Relaxed structures: P4mm PbTiO3(100) on R-3m Sr3V2O8(0001)

5 cells of PbTiO3(100) on 3 of Sr3V2O8(0001), with [011] along [1-210]; the film is strained by +3.8% and −3.2% in the plane and −0.1% along its normal. The learned potential PET-MAD placed the film on the substrate, for up to three pairs of terminations. DFT then relaxed up to 6 Å on each side of the interface, with the rest of the substrate held and the rest of the film rigid, and the same atoms of each slab alone.

The interface (147 O, 25 Pb, 27 Sr, 25 Ti and 18 V atoms), relaxed in r2SCAN+rVV10:
242
Lattice="5.5787 0 0 -2.7894 14.4939 0 0 0 51.2" pbc="T T F"
Sr 5.482 0.011 6.647
Sr 2.693 4.842 6.647
Sr -0.097 9.674 6.647
O 2.416 0.122 6.888
O -0.373 4.954 6.888
O 2.416 9.785 6.888
O 4.235 2.178 7.076
O 1.446 7.01 7.076
O -1.344 11.841 7.076
O 1.511 2.726 7.276
O -1.278 7.558 7.276
O 1.511 12.389 7.276
V 2.739 1.606 7.659
V -0.05 6.438 7.659
V 2.739 11.269 7.659
O 2.981 4.674 8.926
O 0.192 9.505 8.926
O -2.598 14.337 8.926
Sr -0.165 3.414 9.064
Sr 2.624 8.245 9.064
Sr -0.165 13.076 9.064
O 2.885 1.289 9.332
O 0.095 6.12 9.332
O 2.885 10.952 9.332
V 5.573 0.002 10.605
V 2.784 4.833 10.605
V -0.006 9.664 10.605
O -0.07 1.635 11.1
O 1.397 3.991 11.137
O 2.719 6.466 11.1
O -1.392 8.823 11.137
O -0.07 11.297 11.1
O 1.397 13.654 11.137
O 4.156 4.078 11.272
O 1.367 8.909 11.272
O -1.423 13.741 11.272
Sr 2.789 1.61 11.744
Sr 0 6.442 11.744
Sr 2.789 11.273 11.744
Sr 0 3.221 13.164
Sr 2.789 8.052 13.164
Sr 0 12.883 13.164
O 1.395 0.806 13.762
O 4.183 0.806 13.762
O 2.789 3.22 13.762
O 1.394 5.637 13.762
O 4.185 5.637 13.762
O 0 8.051 13.762
O -1.395 10.468 13.762
O 1.395 10.468 13.762
O 2.789 12.883 13.762
V 0 0 14.347
V 2.789 4.831 14.347
V 0 9.663 14.347
O 0 3.221 15.574
O 2.789 8.052 15.574
O 0 12.883 15.574
Sr 2.789 1.61 15.81
Sr 0 6.442 15.81
Sr 2.789 11.273 15.81
O 0 0 16.046
O 2.789 4.831 16.046
O 0 9.663 16.046
V 0 3.221 17.273
V 2.789 8.052 17.273
V 0 12.883 17.273
O 2.789 0.001 17.858
O 1.395 2.415 17.858
O 4.183 2.415 17.858
O 0 4.832 17.858
O -1.394 7.247 17.858
O 1.394 7.247 17.858
O 2.789 9.664 17.858
O -1.395 12.078 17.858
O 1.395 12.078 17.858
Sr 0 0 18.456
Sr 2.789 4.831 18.456
Sr 0 9.663 18.456
Sr 2.789 1.61 19.876
Sr 0 6.442 19.876
Sr 2.789 11.273 19.876
O 1.339 3.914 20.335
O 1.512 9.066 20.306
O -0.123 11.228 20.445
O -1.178 13.787 20.351
O -0.098 1.572 20.504
O 4.227 4.165 20.481
O 2.6 6.508 20.546
O 1.573 13.463 20.484
O -1.299 8.753 20.642
V 0.073 12.821 20.999
V -0.042 3.204 21.065
V 2.728 8.142 21.055
O 3.117 2.336 22.148
Sr 2.465 4.758 22.396
O 0.158 6.106 22.411
Sr -2.484 14.137 22.401
Sr 0.107 9.793 22.644
O 2.573 11.592 22.625
O 0.266 3.267 22.738
O 2.387 8.395 22.686
O -0.137 12.791 22.675
V 3.164 1.669 23.695
O 4.459 0.629 23.962
O 1.768 0.775 23.966
V -0.34 6.248 24.024
O 3.587 5.976 24.175
V 2.867 11.415 24.308
O -0.097 7.878 24.424
O -1.544 10.268 24.494
O 3.265 2.785 25.003
Sr 2.264 7.996 24.996
O -2.29 12.978 24.997
O 0.699 5.217 25.083
O 1.366 10.854 25.058
Sr 0.318 13.368 25.111
Sr 0.414 2.547 25.158
O 2.007 0.52 26.798
O 4.794 0.617 26.833
Ti 0.974 5.335 27.048
Ti -2.264 13.913 27.037
Ti 3.352 2.365 27.093
O 1.912 3.527 27.118
O 2.294 6.498 27.104
O 2.634 9.231 27.13
Ti 0.947 10.896 27.129
O -0.402 12.05 27.102
O 4.753 3.451 27.189
O -0.54 6.449 27.186
O -0.143 9.24 27.194
O 2.265 12.243 27.279
Ti -1.513 8.112 27.414
Pb -1.933 11.192 28.926
O 3.37 1.961 28.97
Pb 0.684 2.505 29.035
O 0.761 4.956 29.038
Pb 3.836 5.261 28.982
O -1.929 13.74 28.964
Pb 0.555 14.022 28.962
Pb 1.191 8.23 29.077
O 1.052 10.65 29.072
O 3.806 7.843 29.168
O -0.652 3.477 30.918
O -0.459 12.238 30.91
O 2.228 0.589 31.025
O 4.981 0.614 30.956
Ti 3.531 2.29 30.985
O 2.143 3.476 30.976
Ti 0.894 5.26 30.983
O -0.532 6.403 31.045
O 2.276 6.414 31.003
O -0.426 9.334 31.049
O 2.347 9.313 31.039
Ti 0.885 11.042 30.978
O 2.335 12.229 30.991
Ti -2.034 13.929 30.977
Ti 3.759 8.167 31.082
O 3.685 2.01 32.935
Pb 0.802 2.501 32.933
O 0.896 4.909 32.935
Pb 3.591 5.4 32.933
O 3.686 7.808 32.935
Pb 0.802 8.299 32.933
O 0.896 10.707 32.935
Pb -1.988 11.197 32.933
O -1.893 13.606 32.935
Pb 0.802 14.096 32.933
O 2.291 0.6 34.878
O 5.043 0.589 34.879
Ti 3.635 2.343 34.877
O -0.499 3.499 34.878
O 2.253 3.487 34.879
Ti 0.846 5.241 34.877
O -0.536 6.386 34.879
O 2.291 6.397 34.878
Ti 3.635 8.14 34.877
O -0.499 9.296 34.878
O 2.253 9.285 34.879
Ti 0.846 11.039 34.877
O -0.536 12.184 34.879
O 2.291 12.195 34.878
Ti -1.943 13.938 34.877
O 3.685 2.01 36.826
Pb 0.802 2.501 36.824
O 0.896 4.909 36.826
Pb 3.591 5.4 36.824
O 3.686 7.808 36.826
Pb 0.802 8.299 36.824
O 0.896 10.707 36.826
Pb -1.988 11.197 36.824
O -1.893 13.606 36.826
Pb 0.802 14.096 36.824
O 2.291 0.6 38.769
O 5.043 0.589 38.77
Ti 3.635 2.343 38.769
O -0.499 3.499 38.769
O 2.253 3.487 38.77
Ti 0.846 5.241 38.769
O -0.536 6.386 38.77
O 2.291 6.397 38.769
Ti 3.635 8.14 38.769
O -0.499 9.296 38.769
O 2.253 9.285 38.77
Ti 0.846 11.039 38.769
O -0.536 12.184 38.77
O 2.291 12.195 38.769
Ti -1.943 13.938 38.769
O 3.665 2.003 40.696
Pb 0.845 2.514 40.671
O 0.876 4.901 40.696
Pb 3.634 5.413 40.671
O 3.665 7.8 40.696
Pb 0.845 8.312 40.671
O 0.876 10.699 40.696
Pb -1.945 11.211 40.671
O -1.914 13.598 40.696
Pb 0.845 14.11 40.671
O 2.311 0.584 42.676
O 5.003 0.583 42.678
Ti 3.647 2.331 42.698
O -0.479 3.483 42.676
O 2.214 3.482 42.678
Ti 0.857 5.23 42.698
O -0.575 6.381 42.678
O 2.311 6.382 42.676
Ti 3.647 8.129 42.698
O -0.479 9.28 42.676
O 2.214 9.279 42.678
Ti 0.857 11.027 42.698
O -0.575 12.178 42.678
O 2.311 12.179 42.676
Ti -1.932 13.926 42.698
O 3.662 2.015 44.536
Pb 0.851 2.669 44.498
O 0.873 4.913 44.536
Pb 3.64 5.568 44.498
O 3.662 7.812 44.536
Pb 0.851 8.467 44.498
O 0.873 10.711 44.536
Pb -1.939 11.366 44.498
O -1.916 13.61 44.536
Pb 0.851 14.264 44.498

The strained slab of P4mm PbTiO3(100) alone (75 O, 25 Pb and 25 Ti atoms), relaxed in r2SCAN+rVV10:
125
Lattice="5.5787 0 0 -2.7894 14.4939 0 0 0 30.72" pbc="T T F"
O 2.247 0.578 6.656
O 5.05 0.58 6.651
O -0.537 3.478 6.654
O 2.266 3.477 6.652
O -0.522 6.377 6.651
O 2.253 6.376 6.656
O -0.533 9.276 6.653
O 2.271 9.274 6.653
O -0.523 12.174 6.654
O 2.253 12.175 6.651
Ti 3.654 2.308 6.779
Ti 0.864 5.207 6.779
Ti 3.657 8.106 6.779
Ti 0.862 11.006 6.779
Ti -1.933 13.904 6.779
Pb 0.863 2.397 8.437
Pb 3.65 5.296 8.439
Pb 0.865 8.194 8.436
Pb -1.932 11.093 8.439
Pb 0.853 13.993 8.44
O 3.655 2.033 8.584
O 0.866 4.931 8.583
O 3.659 7.83 8.583
O 0.869 10.729 8.583
O -1.928 13.627 8.583
O 2.269 0.6 10.539
O 5.046 0.603 10.529
O -0.521 3.501 10.542
O 2.258 3.501 10.527
O -0.53 6.4 10.528
O 2.27 6.398 10.54
O -0.519 9.298 10.541
O 2.26 9.298 10.527
O -0.531 12.197 10.526
O 2.27 12.196 10.542
Ti 3.644 2.341 10.565
Ti 0.854 5.24 10.565
Ti 3.645 8.139 10.565
Ti 0.853 11.037 10.565
Ti -1.938 13.936 10.565
O 3.686 1.999 12.472
Pb 0.802 2.49 12.47
O 0.897 4.898 12.472
Pb 3.592 5.388 12.47
O 3.686 7.796 12.472
Pb 0.802 8.287 12.47
O 0.897 10.695 12.472
Pb -1.987 11.186 12.47
O -1.893 13.594 12.472
Pb 0.802 14.085 12.47
O 2.292 0.588 14.414
O 5.043 0.577 14.416
Ti 3.636 2.331 14.414
O -0.498 3.487 14.414
O 2.254 3.476 14.416
Ti 0.847 5.23 14.414
O -0.535 6.375 14.416
O 2.292 6.386 14.414
Ti 3.636 8.129 14.414
O -0.498 9.285 14.414
O 2.254 9.274 14.416
Ti 0.847 11.027 14.414
O -0.535 12.172 14.416
O 2.292 12.183 14.414
Ti -1.943 13.926 14.414
O 3.686 1.999 16.363
Pb 0.802 2.49 16.361
O 0.897 4.898 16.363
Pb 3.592 5.388 16.361
O 3.686 7.796 16.363
Pb 0.802 8.287 16.361
O 0.897 10.695 16.363
Pb -1.987 11.186 16.361
O -1.893 13.594 16.363
Pb 0.802 14.085 16.361
O 2.292 0.588 18.305
O 5.043 0.577 18.307
Ti 3.636 2.331 18.305
O -0.498 3.487 18.305
O 2.254 3.476 18.307
Ti 0.847 5.23 18.305
O -0.535 6.375 18.307
O 2.292 6.386 18.305
Ti 3.636 8.129 18.305
O -0.498 9.285 18.305
O 2.254 9.274 18.307
Ti 0.847 11.027 18.305
O -0.535 12.172 18.307
O 2.292 12.183 18.305
Ti -1.943 13.926 18.305
O 3.666 1.991 20.233
Pb 0.845 2.503 20.208
O 0.876 4.89 20.233
Pb 3.635 5.402 20.208
O 3.666 7.789 20.233
Pb 0.845 8.301 20.208
O 0.876 10.687 20.233
Pb -1.944 11.199 20.208
O -1.913 13.586 20.233
Pb 0.845 14.098 20.208
O 2.311 0.573 22.213
O 5.004 0.572 22.214
Ti 3.647 2.32 22.234
O -0.478 3.471 22.213
O 2.215 3.47 22.214
Ti 0.858 5.218 22.234
O -0.575 6.369 22.214
O 2.311 6.37 22.213
Ti 3.647 8.117 22.234
O -0.478 9.269 22.213
O 2.215 9.268 22.214
Ti 0.858 11.016 22.234
O -0.575 12.167 22.214
O 2.311 12.168 22.213
Ti -1.931 13.915 22.234
Pb 0.851 2.658 24.035
Pb 3.641 5.556 24.035
Pb 0.851 8.455 24.035
Pb -1.938 11.354 24.035
Pb 0.851 14.253 24.035
O 3.663 2.003 24.073
O 0.874 4.902 24.073
O 3.663 7.801 24.073
O 0.874 10.699 24.073
O -1.916 13.598 24.073

The interface (147 O, 25 Pb, 27 Sr, 25 Ti and 18 V atoms), relaxed in r2SCAN+rVV10:
242
Lattice="5.5787 0 0 -2.7894 14.4939 0 0 0 51.2" pbc="T T F"
Sr 5.482 0.011 6.517
Sr 2.693 4.842 6.517
Sr -0.097 9.674 6.517
O 2.416 0.122 6.759
O -0.373 4.954 6.759
O 2.416 9.785 6.759
O 4.235 2.178 6.947
O 1.446 7.01 6.947
O -1.344 11.841 6.947
O 1.511 2.726 7.147
O -1.278 7.558 7.147
O 1.511 12.389 7.147
V 2.739 1.606 7.53
V -0.05 6.438 7.53
V 2.739 11.269 7.53
O 2.981 4.674 8.797
O 0.192 9.505 8.797
O -2.598 14.337 8.797
Sr -0.165 3.414 8.935
Sr 2.624 8.245 8.935
Sr -0.165 13.076 8.935
O 2.885 1.289 9.203
O 0.095 6.12 9.203
O 2.885 10.952 9.203
V 5.573 0.002 10.475
V 2.784 4.833 10.475
V -0.006 9.664 10.475
O -0.07 1.635 10.97
O 1.397 3.991 11.007
O 2.719 6.466 10.97
O -1.392 8.823 11.007
O -0.07 11.297 10.97
O 1.397 13.654 11.007
O 4.156 4.078 11.142
O 1.367 8.909 11.142
O -1.423 13.741 11.142
Sr 2.789 1.61 11.615
Sr 0 6.442 11.615
Sr 2.789 11.273 11.615
Sr 0 3.221 13.035
Sr 2.789 8.052 13.035
Sr 0 12.883 13.035
O 1.395 0.806 13.633
O 4.183 0.806 13.633
O 2.789 3.22 13.633
O 1.394 5.637 13.633
O 4.185 5.637 13.633
O 0 8.051 13.633
O -1.395 10.468 13.633
O 1.395 10.468 13.633
O 2.789 12.883 13.633
V 0 0 14.218
V 2.789 4.831 14.218
V 0 9.663 14.218
O 0 3.221 15.445
O 2.789 8.052 15.445
O 0 12.883 15.445
Sr 2.789 1.61 15.681
Sr 0 6.442 15.681
Sr 2.789 11.273 15.681
O 0 0 15.917
O 2.789 4.831 15.917
O 0 9.663 15.917
V 0 3.221 17.144
V 2.789 8.052 17.144
V 0 12.883 17.144
O 2.789 0.001 17.729
O 1.395 2.415 17.729
O 4.183 2.415 17.729
O 0 4.832 17.729
O -1.394 7.247 17.729
O 1.394 7.247 17.729
O 2.789 9.664 17.729
O -1.395 12.078 17.729
O 1.395 12.078 17.729
Sr 0 0 18.326
Sr 2.789 4.831 18.326
Sr 0 9.663 18.326
Sr 2.789 1.61 19.747
Sr 0 6.442 19.747
Sr 2.789 11.273 19.747
O 1.298 4.037 20.217
O 1.577 8.867 20.191
O 1.246 13.746 20.23
O 4.078 3.918 20.312
O -1.232 8.754 20.341
O 2.887 6.387 20.402
O -0.029 11.253 20.412
O -1.535 13.595 20.407
O 0.011 1.584 20.483
V -0.049 3.243 20.901
V 2.899 8.03 20.879
V -0.063 12.889 20.922
O 0.236 6.699 22.09
O 2.545 11.295 22.172
O 2.922 1.764 22.314
Sr 0.379 9.475 22.331
Sr 2.569 4.636 22.374
Sr 2.465 14.364 22.44
O 0.072 3.575 22.558
O 2.755 8.207 22.558
O 0.129 13.082 22.593
V -0.079 6.467 23.74
V 3.064 11.175 23.793
V 2.478 1.603 23.963
O -0.934 10.645 23.986
O 0.828 1.287 24.144
O 4.025 5.69 24.129
O 1.196 5.574 24.462
O -0.07 7.983 24.487
O 2.961 12.745 24.476
O 2.803 3.13 24.704
O 1.919 10.199 24.659
O 3.483 0.434 24.751
Sr -0.26 3.491 24.931
Sr 2.63 7.728 24.885
Sr 0.428 12.479 24.921
Pb 4.126 1.037 27.063
Pb 2.22 4.135 27.127
O 4.527 4.556 27.191
O 1.673 7.642 27.213
O 1.497 13.232 27.211
O 1.871 1.807 27.267
Pb -0.673 7.032 27.303
Pb 1.624 10.02 27.336
O -1.52 10.528 27.284
Pb -1.774 12.922 27.3
O 0.273 0.215 29.025
O 0.045 8.891 29.046
O 3.101 0.273 29.128
Ti 1.553 1.476 29.072
Ti 4.616 4.332 29.112
O 0.355 6.04 29.068
O 3.206 6.15 29.085
Ti 1.825 7.28 29.121
Ti -1.232 10.177 29.09
O 0.351 3.091 29.195
O 3.108 3.281 29.16
O 2.818 9.039 29.198
O 0.079 11.804 29.177
O 2.895 11.945 29.187
Ti 1.366 13.058 29.183
Pb 4.303 1.311 31.085
O 1.736 1.751 31.088
Pb 1.703 4.168 31.084
O 4.502 4.689 31.09
Pb -1.061 7.083 31.114
O 1.612 7.547 31.08
Pb 1.628 9.989 31.144
O -1.255 10.465 31.108
Pb -1.326 12.887 31.113
O 1.603 13.373 31.102
O 0.227 0.294 33.028
O 3.054 0.283 33.027
Ti 1.609 1.439 33.027
O 0.264 3.182 33.027
O 3.016 3.193 33.028
Ti 4.398 4.338 33.027
O 0.227 6.092 33.028
O 3.054 6.081 33.027
Ti 1.609 7.237 33.027
O 0.264 8.98 33.027
O 3.016 8.991 33.028
Ti -1.181 10.136 33.027
O 0.227 11.889 33.028
O 3.054 11.878 33.027
Ti 1.609 13.034 33.027
Pb 4.354 1.281 34.974
O 1.659 1.771 34.976
Pb 1.565 4.179 34.974
O 4.448 4.67 34.976
Pb -1.225 7.078 34.974
O 1.659 7.569 34.976
Pb 1.565 9.977 34.974
O -1.13 10.468 34.976
Pb -1.225 12.876 34.974
O 1.659 13.367 34.976
O 0.227 0.294 36.92
O 3.054 0.283 36.918
Ti 1.609 1.439 36.918
O 0.264 3.182 36.918
O 3.016 3.193 36.92
Ti 4.398 4.338 36.918
O 0.227 6.092 36.92
O 3.054 6.081 36.918
Ti 1.609 7.237 36.918
O 0.264 8.98 36.918
O 3.016 8.991 36.92
Ti -1.181 10.136 36.918
O 0.227 11.889 36.92
O 3.054 11.878 36.918
Ti 1.609 13.034 36.918
Pb 4.354 1.281 38.865
O 1.659 1.771 38.867
Pb 1.565 4.179 38.865
O 4.448 4.67 38.867
Pb -1.225 7.078 38.865
O 1.659 7.569 38.867
Pb 1.565 9.977 38.865
O -1.13 10.468 38.867
Pb -1.225 12.876 38.865
O 1.659 13.367 38.867
O 0.228 0.276 40.802
O 3.033 0.276 40.788
Ti 1.614 1.434 40.773
O 0.244 3.175 40.788
O 3.018 3.175 40.802
Ti 4.404 4.333 40.773
O 0.228 6.074 40.802
O 3.033 6.074 40.788
Ti 1.614 7.232 40.773
O 0.244 8.973 40.788
O 3.017 8.973 40.802
Ti -1.175 10.131 40.773
O 0.228 11.871 40.802
O 3.033 11.872 40.788
Ti 1.614 13.03 40.773
O 1.627 1.741 42.747
O 4.417 4.64 42.747
O 1.627 7.539 42.747
O -1.162 10.438 42.747
O 1.627 13.336 42.747
Pb 4.414 1.36 42.892
Pb 1.625 4.258 42.892
Pb -1.165 7.157 42.892
Pb 1.625 10.056 42.892
Pb -1.165 12.955 42.892
Ti 1.626 1.456 44.554
Ti 4.415 4.355 44.554
Ti 1.626 7.254 44.554
Ti -1.163 10.152 44.554
Ti 1.626 13.051 44.554
O 0.242 0.285 44.688
O 3.015 0.284 44.689
O 0.226 3.183 44.689
O 3.031 3.184 44.688
O 0.242 6.083 44.688
O 3.015 6.082 44.689
O 0.226 8.981 44.689
O 3.031 8.981 44.688
O 0.242 11.88 44.688
O 3.015 11.879 44.689

The strained slab of P4mm PbTiO3(100) alone (75 O, 25 Pb and 25 Ti atoms), relaxed in r2SCAN+rVV10:
125
Lattice="5.5787 0 0 -2.7894 14.4939 0 0 0 30.72" pbc="T T F"
O 1.392 1.761 6.647
O 4.509 4.643 6.646
O 1.802 7.561 6.646
O -1.378 10.456 6.649
O 1.85 13.354 6.648
Pb 4.542 1.121 6.658
Pb 1.445 4.027 6.675
Pb -1.194 6.909 6.679
Pb 1.767 9.823 6.657
Pb -1.29 12.72 6.662
O 3.006 0.225 8.437
O 0.237 11.824 8.434
Ti 1.632 1.446 8.487
O 2.974 3.138 8.457
Ti 4.358 4.342 8.487
O 0.23 6.102 8.487
O 3.11 6.081 8.512
Ti 1.639 7.259 8.479
O 0.251 8.948 8.452
Ti -1.137 10.148 8.488
Ti 1.609 13.044 8.486
O 0.13 0.355 8.573
O 0.277 3.239 8.562
O 2.954 9.031 8.565
O 3.112 11.95 8.574
Pb 4.405 1.275 10.511
O 1.637 1.767 10.481
Pb 1.562 4.175 10.509
O 4.433 4.67 10.484
Pb -1.177 7.068 10.507
O 1.645 7.566 10.483
Pb 1.623 9.968 10.507
O -1.135 10.468 10.481
Pb -1.193 12.872 10.511
O 1.618 13.365 10.48
O 0.225 0.292 12.413
O 3.052 0.281 12.411
Ti 1.607 1.437 12.411
O 0.263 3.18 12.411
O 3.015 3.191 12.413
Ti 4.397 4.336 12.411
O 0.225 6.09 12.413
O 3.052 6.079 12.411
Ti 1.608 7.234 12.411
O 0.263 8.977 12.411
O 3.015 8.988 12.413
Ti -1.182 10.133 12.411
O 0.225 11.887 12.413
O 3.052 11.876 12.411
Ti 1.607 13.032 12.411
Pb 4.353 1.278 14.358
O 1.658 1.769 14.36
Pb 1.563 4.177 14.358
O 4.447 4.668 14.36
Pb -1.226 7.076 14.358
O 1.658 7.567 14.36
Pb 1.563 9.975 14.358
O -1.132 10.465 14.36
Pb -1.226 12.873 14.358
O 1.658 13.364 14.36
O 0.225 0.292 16.304
O 3.052 0.281 16.303
Ti 1.607 1.437 16.303
O 0.263 3.18 16.303
O 3.015 3.191 16.304
Ti 4.397 4.336 16.303
O 0.225 6.09 16.304
O 3.052 6.079 16.303
Ti 1.608 7.234 16.303
O 0.263 8.977 16.303
O 3.015 8.988 16.304
Ti -1.182 10.133 16.303
O 0.225 11.887 16.304
O 3.052 11.876 16.303
Ti 1.607 13.032 16.303
Pb 4.353 1.278 18.25
Pb 1.563 4.177 18.25
Pb -1.226 7.076 18.25
Pb 1.563 9.975 18.25
Pb -1.226 12.873 18.25
O 1.658 1.769 18.251
O 4.447 4.668 18.251
O 1.658 7.567 18.251
O -1.132 10.465 18.251
O 1.658 13.364 18.251
O 0.227 0.274 20.187
O 3.032 0.274 20.173
Ti 1.613 1.432 20.158
O 0.242 3.173 20.173
O 3.016 3.173 20.187
Ti 4.402 4.331 20.158
O 0.227 6.072 20.187
O 3.032 6.072 20.173
Ti 1.613 7.23 20.158
O 0.242 8.97 20.173
O 3.016 8.97 20.187
Ti -1.176 10.128 20.158
O 0.227 11.869 20.187
O 3.032 11.869 20.173
Ti 1.613 13.027 20.158
O 1.626 1.739 22.132
O 4.416 4.638 22.132
O 1.626 7.536 22.132
O -1.163 10.435 22.132
O 1.626 13.334 22.132
Pb 4.413 1.357 22.276
Pb 1.623 4.256 22.276
Pb -1.166 7.155 22.276
Pb 1.623 10.054 22.276
Pb -1.166 12.953 22.276
Ti 1.625 1.454 23.939
Ti 4.414 4.353 23.939
Ti 1.625 7.251 23.939
Ti -1.165 10.15 23.939
Ti 1.625 13.049 23.939
O 0.24 0.283 24.073
O 3.014 0.282 24.074
O 0.225 3.181 24.074
O 3.03 3.182 24.073
O 0.24 6.08 24.073
O 3.014 6.08 24.074
O 0.225 8.978 24.074
O 3.03 8.979 24.073
O 0.24 11.878 24.073
O 3.014 11.877 24.074
